Relaxed point defects in Li2SiTeSe2 (Cmc21)

Each is one defect in a periodic cell, named by the atoms that it adds and removes. Nearby atoms may have rearranged, and its site needn't be the most stable one. Unless it was free, the lattice is the bulk crystal's, which may come from another functional.

One interstitial Si atom (Li16Se16Si9Te8, charge +3, atomic moments summing to 0.6 μB), loosely relaxed in r2SCAN+rVV10:
49
Lattice="0 7.249 -6.7449 0 7.249 6.7449 12.1492 0 0" pbc="T T T"
Te 6.084 8.476 -4.423
Se 4.298 4.953 -4.262
Se 8.099 5.15 -4.208
Se 1.946 8.506 -4.221
Se 10.262 8.714 -4.183
Li 2.051 6.013 -3.707
Si 6.12 6.051 -3.639
Si 0.09 9.498 -3.552
Li 3.915 9.829 -3.351
Li 8.251 9.915 -3.263
Li 9.854 6.494 -3.019
Se 10.351 12.966 -1.221
Se 1.92 5.796 -1.118
Te 6.188 6.078 -1.056
Te 6.044 13.277 -1.051
Te 12.004 2.348 -1.03
Te 0.187 9.589 -1.001
Se 8.039 2.056 -0.886
Se 4.177 2.275 -0.863
Se 4.184 9.418 -0.893
Se 7.986 9.593 -0.811
Se 1.94 13.088 -0.571
Si 6.111 8.502 -0.291
Si 0.015 12.019 -0.296
Si 6.025 1.215 -0.244
Si 0.228 4.733 -0.223
Se 10.331 5.834 -0.232
Li 3.985 4.678 -0.083
Li 2.142 1.05 0.041
Li 8.159 4.41 -0.01
Li 2.314 8.037 0.028
Li 10.021 8.465 -0.025
Li 3.954 11.697 0.062
Li 8.331 11.927 0.055
Li 9.992 0.668 0.188
Si 10.278 5.95 2.245
Te 6.039 8.475 2.316
Te 11.789 11.833 2.289
Te 0.554 4.706 2.367
Se 4.158 4.965 2.461
Se 7.982 5.066 2.519
Se 1.922 8.517 2.515
Se 10.203 8.337 2.562
Si 5.952 6.089 3.105
Si 0.053 9.484 3.147
Li 3.888 9.916 3.427
Li 8.075 10.067 3.408
Li 2.505 6.41 3.797
Li 8.455 7.222 4.408

Se in place of one Li atom (Li15Se17Si8Te8, charge +3), relaxed in r2SCAN+rVV10:
48
Lattice="0 7.249 -6.7449 0 7.249 6.7449 12.1492 0 0" pbc="T T T"
Te 12.117 4.805 -4.379
Te 6.103 8.399 -4.346
Se 4.19 4.983 -4.167
Se 8.003 4.984 -4.196
Se 1.903 8.678 -4.157
Se 10.208 8.676 -4.208
Si 6.106 5.958 -3.57
Si 12.039 9.746 -3.635
Li 9.954 6.298 -3.352
Li 2.185 6.17 -3.339
Li 4.092 9.945 -3.273
Li 8.2 9.922 -3.236
Te 0.157 9.709 -1.067
Te 11.925 2.523 -0.985
Te 6.153 6.046 -0.993
Te 6.034 13.29 -1.002
Se 7.801 2.342 -0.88
Se 10.278 5.701 -0.914
Se 1.957 5.911 -0.853
Se 4.189 2.344 -0.776
Se 4.172 9.443 -0.841
Se 8.004 9.494 -0.791
Se 1.925 13.044 -0.774
Se 10.222 13.131 -0.849
Si 0.087 4.968 -0.174
Si 6.099 8.479 -0.231
Si 12.051 12.107 -0.187
Si 6.094 1.139 -0.136
Li 9.958 8.144 0.046
Li 9.708 0.927 0.112
Se 2.113 1.079 0.056
Li 3.969 4.791 0.137
Li 4.045 11.74 0.148
Li 8.208 11.837 0.087
Li 8.226 4.609 0.164
Li 2.294 8.182 0.207
Te 0.044 4.908 2.388
Te 6.072 8.422 2.356
Se 4.171 4.997 2.585
Se 7.975 4.982 2.595
Se 10.238 8.606 2.567
Se 1.921 8.61 2.667
Si 6.082 6.012 3.141
Si 12.14 9.599 3.076
Li 9.946 6.258 3.424
Li 3.946 9.891 3.362
Li 8.195 9.882 3.371
Li 2.239 6.265 3.457

Se in place of one Li atom (Li15Se17Si8Te8, charge -1), loosely relaxed in r2SCAN+rVV10:
48
Lattice="0 7.249 -6.7449 0 7.249 6.7449 12.1492 0 0" pbc="T T T"
Te 12.026 4.839 -4.343
Te 5.994 8.437 -4.341
Se 10.168 8.709 -4.287
Se 4.121 4.949 -4.151
Se 1.8 8.677 -4.231
Se 7.915 5.018 -4.103
Si 5.986 6.009 -3.556
Si 12.079 9.658 -3.595
Li 2.105 6.321 -3.357
Li 9.904 6.389 -3.32
Li 8.174 9.863 -3.265
Li 3.781 9.91 -3.245
Se 1.82 12.181 -1.099
Te 0.362 2.5 -0.968
Te 5.913 6.111 -0.962
Te 11.784 9.505 -0.986
Te 6.422 13.409 -1.01
Se 10.187 5.837 -0.854
Se 4.306 2.336 -0.772
Se 1.835 6.039 -0.819
Se 8.008 9.44 -0.763
Se 10.236 13.162 -0.752
Se 8.099 2.376 -0.705
Se 4.231 9.721 -0.739
Si 6.205 1.325 -0.189
Si 12.126 4.909 -0.224
Si 6.036 8.547 -0.199
Si 11.955 11.885 -0.151
Li 2.069 8.469 -0.096
Li 10.239 1.116 -0.03
Li 8.131 4.732 0.062
Li 4.111 12.304 0.081
Li 3.73 4.673 0.18
Li 8.342 11.779 0.188
Li 9.806 8.034 0.321
Te 0.092 4.871 2.368
Te 6.051 8.448 2.397
Se 1.838 8.717 2.398
Se 7.994 4.978 2.547
Se 4.188 5.044 2.658
Se 10.21 8.638 2.753
Si 6.122 6.023 3.181
Si 0.001 9.673 3.231
Li 10.04 6.198 3.482
Li 3.844 9.832 3.485
Li 8.183 9.917 3.547
Li 2.366 6.571 3.611
Se 2.807 7.149 6.004

Se in place of one Li atom (Li15Se17Si8Te8, charge +2, atomic moments summing to 0.6 μB), relaxed in r2SCAN+rVV10:
48
Lattice="0 7.249 -6.7449 0 7.249 6.7449 12.1492 0 0" pbc="T T T"
Te 12.076 4.821 -4.407
Te 6.061 8.398 -4.319
Se 10.237 8.627 -4.261
Se 7.977 4.993 -4.19
Se 4.178 4.932 -4.115
Se 1.941 8.639 -4
Si 12.053 9.701 -3.622
Si 6.079 5.954 -3.548
Li 2.15 6.129 -3.34
Li 9.928 6.294 -3.301
Li 8.226 9.847 -3.242
Li 4.065 9.98 -3.226
Te 12.068 2.478 -1.044
Te 6.107 6.058 -0.966
Te 0.025 9.679 -1.046
Te 5.975 13.336 -0.969
Se 1.875 5.945 -0.865
Se 10.187 13.123 -0.869
Se 7.913 2.316 -0.821
Se 10.203 5.787 -0.845
Se 4.213 9.501 -0.795
Se 8.023 9.484 -0.771
Se 1.895 12.99 -0.843
Se 4.218 2.399 -0.722
Si 0.008 4.929 -0.235
Si 6.113 8.491 -0.195
Si 12.041 12.108 -0.23
Si 6.13 1.206 -0.124
Li 9.898 0.959 0.02
Li 3.883 4.846 0.14
Li 9.979 8.168 0.094
Li 2.216 8.263 0.083
Li 8.17 11.863 0.072
Li 8.202 4.611 0.192
Li 3.939 11.787 0.188
Se 2.496 0.897 0.331
Te 0.052 4.844 2.34
Te 6.106 8.427 2.396
Se 7.951 4.947 2.647
Se 4.152 5.027 2.596
Se 1.911 8.636 2.555
Se 10.243 8.608 2.59
Si -0.001 9.632 3.078
Si 6.072 6.013 3.175
Li 9.978 6.228 3.392
Li 2.184 6.315 3.434
Li 3.926 9.828 3.421
Li 8.231 9.905 3.429

Te in place of one Li atom (Li15Se16Si8Te9, charge +1), loosely relaxed in r2SCAN+rVV10:
48
Lattice="0 7.249 -6.7449 0 7.249 6.7449 12.1492 0 0" pbc="T T T"
Te 2.525 7.645 -6.196
Te 0.066 4.885 -4.474
Se 10.318 8.55 -4.355
Te 6.064 8.347 -4.275
Se 7.977 4.962 -4.178
Se 4.196 4.814 -3.931
Se 2.009 8.709 -3.746
Si 12.067 9.673 -3.598
Si 6.09 5.91 -3.478
Li 9.995 6.242 -3.357
Li 8.309 9.752 -3.31
Li 2.23 6.179 -3.155
Li 4.115 10.037 -3.1
Te 0.166 2.608 -1.108
Se 2.043 12.59 -1.134
Te 11.902 9.651 -1.029
Se 10.165 5.926 -0.863
Te 6.072 6.057 -0.901
Te 6.132 13.252 -0.948
Se 10.347 13.264 -0.862
Se 7.98 9.509 -0.809
Se 4.095 2.099 -0.681
Se 7.869 2.342 -0.746
Se 1.847 6.051 -0.719
Se 4.218 9.552 -0.669
Si 12.089 4.974 -0.282
Si 12.138 12.073 -0.312
Si 6.107 8.501 -0.151
Si 6.137 1.129 -0.087
Li 10.113 1.185 -0.134
Li 2.063 8.428 -0.005
Li 3.8 4.677 0.058
Li 8.375 11.884 0.065
Li 8.237 4.676 0.187
Li 9.844 8.182 0.173
Li 4.028 11.852 0.32
Te 12.134 4.814 2.311
Te 6.183 8.396 2.441
Se 4.26 4.995 2.529
Se 1.849 8.598 2.478
Se 10.221 8.724 2.588
Se 8.055 4.921 2.668
Si 0.012 9.702 3.097
Si 6.159 5.968 3.18
Li 2.176 6.245 3.238
Li 10.028 6.324 3.403
Li 3.889 9.642 3.416
Li 8.247 9.929 3.533

Te in place of one Li atom (Li15Se16Si8Te9, charge +3), loosely relaxed in r2SCAN+rVV10:
48
Lattice="0 7.249 -6.7449 0 7.249 6.7449 12.1492 0 0" pbc="T T T"
Te 0.058 4.714 -4.35
Te 6.143 8.46 -4.366
Se 1.918 8.645 -4.357
Se 7.997 4.98 -4.257
Se 4.185 5.11 -4.188
Se 10.217 8.57 -4.119
Si 6.144 6.018 -3.605
Si 12.077 9.642 -3.635
Li 9.998 6.167 -3.327
Li 2.196 6.268 -3.289
Li 4.037 9.908 -3.315
Li 8.246 9.954 -3.241
Te 6.232 6.102 -1.029
Te 0.131 9.551 -1.047
Se 8.043 2.235 -0.902
Te 11.767 2.549 -0.886
Se 4.44 2.676 -0.78
Se 10.196 5.778 -0.842
Se 1.868 5.946 -0.788
Se 4.134 9.398 -0.847
Se 7.965 9.608 -0.794
Se 1.847 12.839 -0.775
Se 10.188 13.024 -0.813
Te 2.152 1.114 -0.366
Si 6.177 1.286 -0.171
Si 6.108 8.516 -0.249
Si 11.987 11.933 -0.176
Si 12.138 5.017 -0.108
Li 9.92 8.232 -0.062
Li 7.995 11.951 0.008
Li 4.001 4.998 0.107
Li 8.223 4.529 0.182
Li 3.997 11.677 0.179
Li 9.707 0.732 0.266
Li 2.434 8.108 0.518
Te 6.066 8.442 2.336
Te 12.077 4.839 2.446
Se 10.357 8.521 2.481
Se 4.145 4.996 2.553
Se 7.935 5.029 2.618
Si 6.029 6.043 3.14
Se 2.005 8.587 3.178
Si 12.123 9.588 3.235
Li 8.272 9.844 3.299
Li 4.109 10.059 3.434
Li 2.145 6.055 3.486
Li 9.894 6.274 3.498
Te 5.83 6.188 5.724

Te in place of one Li atom (Li15Se16Si8Te9, charge -1), loosely relaxed in r2SCAN+rVV10:
48
Lattice="0 7.249 -6.7449 0 7.249 6.7449 12.1492 0 0" pbc="T T T"
Te 12.049 4.833 -4.327
Te 5.998 8.39 -4.316
Se 1.788 8.69 -4.2
Se 10.182 8.677 -4.247
Se 4.123 4.891 -4.117
Se 7.92 4.966 -4.076
Si 5.989 5.955 -3.533
Si 12.069 9.664 -3.547
Li 2.122 6.317 -3.34
Li 9.902 6.355 -3.299
Li 8.177 9.817 -3.242
Li 3.797 9.876 -3.241
Se 1.884 12.129 -1.072
Te 0.404 2.55 -0.95
Te 6.509 13.408 -1.005
Te 5.931 6.075 -0.936
Te 11.76 9.488 -0.944
Se 4.526 2.471 -0.77
Se 10.167 5.881 -0.826
Se 1.826 6.075 -0.795
Se 8.017 9.431 -0.741
Se 4.248 9.66 -0.742
Se 10.298 13.15 -0.729
Se 8.251 2.326 -0.645
Si 12.108 4.948 -0.216
Si 6.061 8.509 -0.181
Si 6.34 1.314 -0.141
Li 2.052 8.496 -0.092
Si 12.014 11.86 -0.136
Li 10.378 1.066 0.033
Li 8.157 4.692 0.074
Li 4.234 12.137 0.109
Li 3.711 4.73 0.227
Li 8.413 11.758 0.22
Li 9.798 8.052 0.375
Te 0.048 4.875 2.386
Te 6.066 8.414 2.42
Se 1.824 8.688 2.399
Se 7.998 4.927 2.56
Se 4.196 5.006 2.696
Se 10.217 8.639 2.793
Si 6.136 5.985 3.197
Si 0.013 9.672 3.252
Li 10.009 6.193 3.516
Li 2.285 6.467 3.537
Li 3.83 9.738 3.521
Li 8.188 9.885 3.612
Te 2.925 7.3 6.061

Te in place of one Li atom (Li15Se16Si8Te9, charge +2, atomic moments summing to 0.6 μB), loosely relaxed in r2SCAN+rVV10:
48
Lattice="0 7.249 -6.7449 0 7.249 6.7449 12.1492 0 0" pbc="T T T"
Te 6.059 8.448 -4.362
Te 12.105 4.782 -4.349
Se 7.952 5.001 -4.248
Se 10.222 8.566 -4.195
Se 4.152 5.007 -4.132
Se 1.92 8.597 -3.887
Si 6.082 5.996 -3.582
Si 12.028 9.649 -3.55
Li 9.922 6.22 -3.273
Li 8.225 9.865 -3.255
Li 2.127 6.108 -3.218
Li 4.034 9.991 -3.215
Te 0.013 2.427 -0.988
Te 6.16 6.071 -0.999
Te 12.131 9.601 -0.976
Te 5.949 13.394 -1.005
Se 1.911 12.813 -0.871
Se 8.103 2.267 -0.822
Se 4.392 2.508 -0.825
Se 10.227 5.775 -0.813
Se 1.879 5.918 -0.767
Se 4.227 9.472 -0.797
Se 8.051 9.502 -0.788
Se 10.229 13.098 -0.821
Si 6.243 1.272 -0.177
Si 0.007 4.876 -0.187
Si 6.15 8.497 -0.214
Si 12.038 12.015 -0.169
Li 8.133 11.885 0.01
Li 10.032 0.92 0.096
Li 3.95 4.861 0.123
Li 9.947 8.126 0.127
Li 2.226 8.247 0.141
Li 8.245 4.577 0.182
Li 3.995 11.74 0.193
Te 2.626 0.781 0.313
Te 0.009 4.787 2.393
Te 6.156 8.44 2.369
Se 4.171 5.029 2.576
Se 7.97 4.971 2.642
Se 1.961 8.595 2.62
Se 10.288 8.583 2.605
Si 6.082 6.031 3.149
Si 0.042 9.586 3.141
Li 3.977 9.87 3.345
Li 2.159 6.245 3.414
Li 8.298 9.929 3.425
Li 9.986 6.237 3.457

Li in place of one Se atom (Li17Se15Si8Te8, charge +1), relaxed in r2SCAN+rVV10:
48
Lattice="0 7.249 -6.7449 0 7.249 6.7449 12.1492 0 0" pbc="T T T"
Te 12.096 4.856 -4.413
Te 5.588 8.334 -4.385
Se 10.318 8.572 -4.279
Se 4.199 4.777 -4.233
Se 7.98 5.065 -4.196
Si 0.232 9.434 -3.857
Si 6.013 5.919 -3.601
Li 8.147 9.603 -3.605
Li 9.989 6.312 -3.267
Li 2.212 4.428 -2.769
Li 2.452 8.147 -2.646
Li 5.571 10.548 -2.567
Te 0.082 9.8 -1.148
Te 12.028 2.622 -1.019
Te 6.018 6.028 -1.004
Se 7.713 9.649 -1.037
Se 1.858 6.064 -0.885
Se 4.013 9.434 -0.874
Se 10.208 13.126 -0.876
Se 3.988 2.383 -0.768
Se 10.171 6.09 -0.76
Se 7.835 2.357 -0.718
Se 1.852 13.368 -0.697
Si 5.967 8.457 -0.287
Si 12.145 12.199 -0.268
Si 5.907 1.368 -0.197
Si 12.07 5.06 -0.213
Li 9.956 8.539 -0.056
Li 9.885 0.97 0.023
Li 3.797 11.914 -0.001
Li 8.183 11.95 0.062
Li 3.813 4.746 0.22
Li 8.247 4.714 0.155
Li 1.997 1.178 0.319
Li 1.982 8.346 0.285
Te 0.051 4.767 2.322
Te 6.237 8.412 2.277
Se 10.22 8.594 2.514
Se 4.162 4.944 2.717
Se 7.901 4.865 2.661
Se 1.9 8.723 2.711
Si 6.06 6.035 3.142
Si 12.061 9.682 3.128
Li 9.998 6.166 3.367
Li 4.156 9.687 3.45
Li 2.12 6.295 3.535
Li 8.324 9.97 3.524
Te 6.027 6.208 5.74

Li in place of one Se atom (Li17Se15Si8Te8, charge +3), loosely relaxed in r2SCAN+rVV10:
48
Lattice="0 7.249 -6.7449 0 7.249 6.7449 12.1492 0 0" pbc="T T T"
Te 5.826 8.305 -4.374
Te 12.053 4.77 -4.319
Se 4.3 4.722 -4.213
Se 8.066 5.065 -4.218
Se 10.316 8.344 -4.187
Si 6.096 5.873 -3.589
Li 8.148 9.563 -3.464
Li 2.275 5.762 -3.306
Si 11.518 9.872 -3.284
Li 9.916 6.094 -2.923
Li 5.662 10.571 -2.485
Te 11.835 2.471 -0.982
Te 6.124 6.053 -1.012
Se 3.995 9.381 -0.942
Se 7.715 9.642 -0.944
Te 12.051 9.701 -0.888
Se 10.236 13.132 -0.928
Se 7.78 2.312 -0.804
Se 1.803 5.932 -0.832
Se 3.975 2.389 -0.617
Se 1.913 13.157 -0.568
Se 10.159 5.933 -0.442
Si 12.083 4.874 -0.253
Si 5.92 8.462 -0.256
Si 5.911 1.292 -0.19
Si 12.094 12.213 -0.152
Li 9.693 0.911 -0.009
Li 3.934 4.844 0.028
Li 8.168 11.972 0.036
Li 9.728 8.406 0.08
Li 3.881 11.72 0.069
Li 8.149 4.557 0.217
Li 2.172 8.155 0.314
Li 3.431 2.526 1.948
Te 0.526 4.424 2.302
Te 6.063 8.405 2.327
Se 10.122 8.581 2.545
Se 4.228 4.94 2.599
Se 7.965 4.828 2.703
Se 1.788 8.514 2.798
Si 6.131 6.024 3.135
Si 11.982 9.587 3.196
Li 10.088 6.192 3.288
Li 8.177 9.941 3.434
Li 3.909 9.761 3.575
Li 2.28 6.135 3.693
Li 1.962 8.3 5.551
Te 5.943 6.154 5.722

Li in place of one Se atom (Li17Se15Si8Te8, charge -1), relaxed in r2SCAN+rVV10:
48
Lattice="0 7.249 -6.7449 0 7.249 6.7449 12.1492 0 0" pbc="T T T"
Te 11.977 4.961 -4.487
Si 0.259 9.25 -4.517
Te 6.24 8.343 -4.374
Se 10.199 8.569 -4.28
Se 4.24 4.874 -4.216
Se 8.033 4.925 -4.123
Si 6.113 5.907 -3.585
Li 9.983 6.332 -3.245
Li 8.467 9.93 -3.235
Li 2.04 4.602 -2.964
Li 4.771 10.239 -3.047
Li 1.683 8.097 -2.515
Te 12.119 9.924 -1.194
Te 6.081 6.071 -0.995
Se 10.196 13.248 -0.983
Te 6.052 13.389 -0.991
Se 7.855 2.377 -0.914
Se 1.849 6.026 -0.852
Se 3.944 9.387 -0.87
Se 10.254 5.912 -0.759
Se 7.777 9.643 -0.822
Se 1.901 13.341 -0.771
Se 4.065 2.3 -0.58
Te 0.088 2.38 -0.598
Si 5.939 8.507 -0.26
Si 12.118 12.243 -0.312
Si 6.038 1.318 -0.197
Si 12.14 4.883 -0.096
Li 10.08 8.427 -0.059
Li 9.841 1.021 0.037
Li 3.765 11.846 0.005
Li 8.278 4.658 0.096
Li 3.849 4.762 0.133
Li 8.312 12.01 0.098
Li 1.752 8.415 0.357
Li 2.165 0.963 0.513
Te 6.114 8.449 2.33
Te 0.155 4.619 2.414
Se 10.383 8.562 2.443
Se 7.895 4.951 2.569
Se 4.083 5.113 2.636
Se 1.93 8.97 2.741
Si 6.046 6.05 3.157
Li 10.087 6.2 3.29
Li 8.395 9.752 3.33
Si 12.02 9.892 3.331
Li 2.051 6.533 3.517
Li 4.1 9.783 3.629

Li in place of one Se atom (Li17Se15Si8Te8, charge +2, atomic moments summing to 0.5 μB), relaxed in r2SCAN+rVV10:
48
Lattice="0 7.249 -6.7449 0 7.249 6.7449 12.1492 0 0" pbc="T T T"
Te 5.732 8.298 -4.359
Te 11.971 4.78 -4.317
Se 4.285 4.717 -4.213
Se 8.054 5.062 -4.192
Se 10.35 8.324 -4.18
Si 6.078 5.865 -3.571
Li 8.155 9.449 -3.523
Li 2.209 5.754 -3.362
Si 11.048 10.214 -3.249
Li 9.882 6.184 -2.857
Li 5.689 10.56 -2.506
Te 11.834 2.489 -1.017
Te 6.165 6.032 -0.989
Se 4.047 9.367 -0.954
Se 7.759 9.64 -0.96
Te 12.139 9.75 -1.004
Se 10.249 13.146 -0.963
Te 5.956 13.407 -0.998
Se 1.84 5.938 -0.891
Se 7.803 2.299 -0.78
Se 3.996 2.415 -0.602
Se 1.892 13.164 -0.551
Se 10.219 5.933 -0.363
Si 5.973 8.463 -0.26
Si 5.919 1.302 -0.17
Si 0.01 4.866 -0.186
Si 12.077 12.164 -0.154
Li 3.869 11.726 0.043
Li 8.21 11.983 0.038
Li 9.739 0.911 0.08
Li 3.925 4.879 0.065
Li 9.887 8.459 0.056
Li 8.212 4.544 0.258
Li 2.147 8.159 0.28
Li 3.312 2.551 1.929
Te 0.711 4.222 2.215
Te 6.086 8.41 2.326
Se 10.13 8.525 2.547
Se 4.185 4.95 2.65
Se 7.92 4.785 2.75
Se 1.8 8.544 2.787
Si 6.104 6.024 3.151
Li 10.174 6.072 3.222
Si 11.972 9.592 3.177
Li 8.224 9.919 3.451
Li 3.918 9.754 3.584
Li 2.114 6.115 3.658
Li 1.97 8.305 5.54

Li in place of one Te atom (Li17Se16Si8Te7, charge +1), loosely relaxed in r2SCAN+rVV10:
48
Lattice="0 7.249 -6.7449 0 7.249 6.7449 12.1492 0 0" pbc="T T T"
Te 6.097 8.442 -4.343
Se 4.193 4.999 -4.194
Se 7.947 4.976 -4.178
Si 6.075 6.031 -3.572
Se 10.386 8.913 -3.568
Li 2.113 6.133 -3.502
Li 10.028 6.133 -3.526
Se 1.765 8.904 -3.537
Li 4.021 9.981 -3.234
Li 8.151 10.01 -3.213
Si -0.001 10.253 -3.054
Li 12.136 7.541 -2.052
Se 1.844 5.969 -0.958
Se 10.301 5.955 -0.975
Te 6.067 6.134 -0.991
Te 6.076 13.339 -1.026
Te 0.009 2.462 -0.933
Se 1.863 13.13 -0.881
Se 10.255 13.104 -0.873
Se 7.988 9.544 -0.752
Se 4.175 9.57 -0.764
Si 12.143 11.881 -0.811
Se 4.123 2.228 -0.708
Se 8.02 2.24 -0.722
Si 6.077 1.264 -0.184
Si 12.148 4.885 -0.24
Si 6.073 8.578 -0.167
Li 3.916 4.658 -0.017
Li 8.224 4.661 -0.023
Li 3.909 11.929 0.057
Li 8.223 11.901 0.077
Li 2.114 1.011 0.393
Li 10.035 1.013 0.354
Li 9.537 7.939 0.388
Li 2.569 8.011 0.355
Te 0.004 11.851 2.009
Te 0.013 5.149 2.304
Te 6.062 8.485 2.418
Se 4.198 5.027 2.478
Se 7.974 5.049 2.475
Se 1.941 8.619 2.668
Se 10.214 8.624 2.668
Si 6.08 6.049 3.12
Si 0.004 9.605 3.159
Li 2.303 6.302 3.476
Li 9.879 6.307 3.482
Li 8.233 9.906 3.543
Li 3.902 9.929 3.552

Li in place of one Te atom (Li17Se16Si8Te7, charge -1), loosely relaxed in r2SCAN+rVV10:
48
Lattice="0 7.249 -6.7449 0 7.249 6.7449 12.1492 0 0" pbc="T T T"
Te 6.074 8.468 -4.392
Se 1.902 8.566 -4.374
Se 10.234 8.563 -4.401
Te 0.003 4.86 -4.316
Se 4.172 5.013 -4.187
Se 7.977 5.011 -4.187
Si 6.075 6.03 -3.63
Li 10.003 6.329 -3.357
Si 12.134 9.448 -3.43
Li 3.78 9.887 -3.426
Li 8.369 9.881 -3.419
Li 2.148 6.329 -3.346
Te 6.078 6.114 -1.032
Te -0.001 2.659 -0.911
Li 12.111 8.817 -0.87
Se 4.154 9.552 -0.865
Se 8.005 9.552 -0.857
Se 4.137 2.3 -0.785
Se 8.002 2.311 -0.787
Se 1.817 6.252 -0.804
Se 10.337 6.261 -0.811
Se 1.828 12.844 -0.809
Se 10.325 12.846 -0.817
Si 6.078 8.574 -0.312
Si 6.072 1.338 -0.241
Si -0.001 11.509 -0.199
Li 2.08 0.769 -0.057
Li 10.061 0.778 -0.086
Si 0.001 5.089 -0.113
Li 3.793 4.733 -0.04
Li 8.362 4.736 -0.035
Li 3.925 11.924 0.052
Li 8.234 11.925 0.055
Li 9.223 7.932 0.684
Li 2.897 7.96 0.67
Te 6.084 8.498 2.308
Te 0 4.755 2.384
Se 4.149 5.103 2.476
Se 8 5.095 2.482
Se 1.883 8.629 2.804
Se 10.276 8.632 2.789
Si 6.075 6.058 3.089
Si 0.004 9.78 3.286
Li 3.915 9.938 3.496
Li 8.249 9.94 3.495
Li 2.039 6.191 3.563
Li 10.115 6.195 3.555
Te 6.079 6.152 5.687

Li in place of one Te atom (Li17Se16Si8Te7, charge +2, atomic moments summing to 0.6 μB), loosely relaxed in r2SCAN+rVV10:
48
Lattice="0 7.249 -6.7449 0 7.249 6.7449 12.1492 0 0" pbc="T T T"
Te 6.101 8.472 -4.349
Se 4.186 5.026 -4.238
Se 7.952 5.009 -4.213
Si 6.069 6.056 -3.588
Se 1.788 8.916 -3.577
Se 10.377 8.948 -3.61
Li 9.911 6.326 -3.457
Li 2.22 6.298 -3.433
Li 4.035 10.029 -3.244
Li 8.138 10.057 -3.228
Si 0.015 10.242 -3.144
Li 12.137 7.569 -1.961
Se 1.842 5.946 -0.959
Se 10.293 5.937 -0.974
Te 6.048 6.09 -1.008
Si 0.026 11.785 -0.975
Te 6.093 13.334 -1.045
Te 0.003 2.443 -0.898
Se 4.171 9.523 -0.791
Se 7.994 9.468 -0.788
Se 1.862 13.064 -0.848
Se 4.117 2.196 -0.727
Se 8.006 2.234 -0.736
Se 10.278 12.974 -0.72
Si 6.073 1.248 -0.183
Si 12.14 4.885 -0.237
Si 6.068 8.533 -0.187
Li 3.916 4.617 -0.012
Li 8.204 4.637 -0.012
Li 3.97 11.873 0.012
Li 8.141 11.796 0.059
Li 2.142 1.042 0.424
Li 9.991 1.073 0.382
Li 2.649 7.925 0.382
Li 9.442 7.843 0.45
Te 0.045 11.724 1.86
Te 0.037 5.181 2.314
Te 6.054 8.506 2.401
Se 4.202 5.07 2.466
Se 8.005 5.102 2.474
Se 1.934 8.718 2.639
Se 10.169 8.624 2.699
Si 6.093 6.077 3.113
Si 12.105 9.56 3.22
Li 2.384 6.392 3.518
Li 8.184 9.953 3.546
Li 9.853 6.326 3.601
Li 3.942 9.981 3.561

Li in place of one Si atom (Li17Se16Si7Te8, charge -3), loosely relaxed in r2SCAN+rVV10:
48
Lattice="0 7.249 -6.7449 0 7.249 6.7449 12.1492 0 0" pbc="T T T"
Te 6.084 8.375 -4.363
Te 12.139 4.888 -4.324
Se 10.04 8.468 -4.254
Se 4.191 4.884 -4.155
Se 7.942 4.878 -4.151
Se 2.138 8.488 -4.228
Li 0.007 9.404 -3.747
Si 6.068 5.947 -3.601
Li 2.218 6.307 -3.341
Li 9.914 6.301 -3.338
Li 8.314 9.748 -3.301
Li 3.878 9.763 -3.302
Te 12.144 2.546 -0.967
Te 6.077 6.082 -0.989
Te 0.004 9.758 -0.98
Te 6.071 13.349 -0.969
Se 4.178 2.298 -0.805
Se 7.957 2.302 -0.798
Se 1.912 5.978 -0.837
Se 10.228 5.979 -0.836
Se 4.173 9.539 -0.762
Se 7.977 9.542 -0.76
Se 10.264 13.149 -0.835
Se 1.871 13.166 -0.814
Si 6.068 1.294 -0.192
Si 6.075 8.53 -0.213
Si 12.143 12.069 -0.188
Si 12.145 5.016 -0.138
Li 9.97 0.968 0.15
Li 3.819 4.652 0.128
Li 8.331 4.652 0.137
Li 2.036 8.337 0.1
Li 10.117 8.341 0.096
Li 3.849 11.927 0.082
Li 8.292 11.927 0.088
Li 2.167 0.985 0.176
Te 0.001 4.801 2.308
Te 6.081 8.379 2.388
Se 7.979 4.94 2.637
Se 4.16 4.953 2.631
Se 1.903 8.65 2.62
Se 10.244 8.652 2.615
Si 6.072 5.952 3.179
Si -0.001 9.706 3.209
Li 2.018 6.228 3.417
Li 10.126 6.225 3.397
Li 3.932 9.811 3.473
Li 8.224 9.813 3.483

Si in place of one Se atom (Li16Se15Si9Te8, charge -2), loosely relaxed in r2SCAN+rVV10:
48
Lattice="0 7.249 -6.7449 0 7.249 6.7449 12.1492 0 0" pbc="T T T"
Te 6.033 8.324 -4.384
Te 0.442 5.701 -4.305
Si 1.545 8.07 -4.301
Se 4.348 4.825 -4.196
Se 8.146 4.906 -4.117
Se 9.852 8.687 -4.049
Si 11.957 9.382 -3.652
Si 6.218 5.891 -3.611
Li 3.666 9.465 -3.402
Li 10.112 6.319 -3.265
Li 7.969 9.961 -3.158
Li 2.737 6.247 -2.881
Te 12.096 2.523 -1.095
Te 6.136 6.069 -1.007
Te 0.049 9.909 -0.989
Se 2.015 13.253 -1.015
Te 6.1 13.32 -0.986
Se 4.122 9.469 -0.859
Se 4.196 2.298 -0.79
Se 7.978 2.286 -0.802
Se 10.335 5.992 -0.766
Se 10.313 13.317 -0.769
Se 7.919 9.577 -0.695
Se 1.993 5.873 -0.551
Si 6.09 1.265 -0.228
Si 0.025 4.837 -0.17
Si 6.028 8.511 -0.211
Li 2.085 1.056 -0.102
Si 0.128 12.379 -0.128
Li 3.848 11.894 0.014
Li 8.362 4.66 0.084
Li 2.034 8.307 0.125
Li 10.103 8.367 0.124
Li 8.368 11.984 0.104
Li 10.071 1.111 0.215
Li 4.005 4.603 0.17
Te 0.001 4.623 2.38
Te 5.893 8.328 2.373
Se 8.007 4.98 2.587
Se 10.086 8.468 2.593
Se 1.748 8.591 2.562
Se 4.223 4.754 2.657
Si 11.939 9.85 2.897
Si 6.067 5.901 3.162
Li 2.137 6.207 3.242
Li 8.144 9.719 3.405
Li 10.108 6.191 3.478
Li 3.717 9.759 3.461
